Relaxed crystal structures

Sn2O3 (R-3), relaxed in r2SCAN+rVV10:
{"group": "R-3", "cell": {"a": 5.319, "c": 20.605}, "sites": [["Sn", "6c", 0, 0, 0.1073], ["Sn", "6c", 0, 0, 0.3331], ["O", "18f", 0.0009, 0.3475, 0.0541]]}

Sn2O3 (P21/c), relaxed in r2SCAN+rVV10:
{"group": "P2_1/c", "cell": {"a": 11.075, "b": 4.815, "c": 5.747, "beta": 102.97}, "sites": [["Sn", "4e", 0.1217, 0.0018, 0.8944], ["Sn", "4e", 0.3686, 0.0017, 0.6734], ["O", "4e", 0.0491, 0.6933, 0.6543], ["O", "4e", 0.1961, 0.3021, 0.1404], ["O", "4e", 0.2958, 0.6807, 0.4463]]}

ZrSnO3 (R-3), relaxed in r2SCAN+rVV10:
{"group": "R-3", "cell": {"a": 5.428, "c": 20.291}, "sites": [["Zr", "6c", 0, 0, 0.1676], ["Sn", "6c", 0, 0, 0.392], ["O", "18f", 0.0016, 0.3429, 0.5542]]}

Sn5O6 (P21/c), relaxed in r2SCAN+rVV10:
{"group": "P2_1/c", "cell": {"a": 14.022, "b": 4.81, "c": 5.758, "beta": 102.44}, "sites": [["Sn", "2a", 0, 0, 0], ["Sn", "4e", 0.1938, 0.001, 0.4309], ["Sn", "4e", 0.4131, -0.0278, 0.6794], ["O", "4e", 0.0566, 0.1963, 0.3172], ["O", "4e", 0.1382, 0.6787, 0.5982], ["O", "4e", 0.3574, 0.8424, 0.9546]]}

CaSn2O3 (Pcca), relaxed in r2SCAN+rVV10:
{"group": "Pcca", "cell": {"a": 5.508, "b": 9.456, "c": 9.806}, "sites": [["Ca", "4d", 0.25, 0, 0.1155], ["Sn", "8f", 0.1428, 0.2789, 0.4021], ["O", "4c", 0, 0.1424, 0.25], ["O", "8f", 0.0578, 0.1554, 0.9536]]}
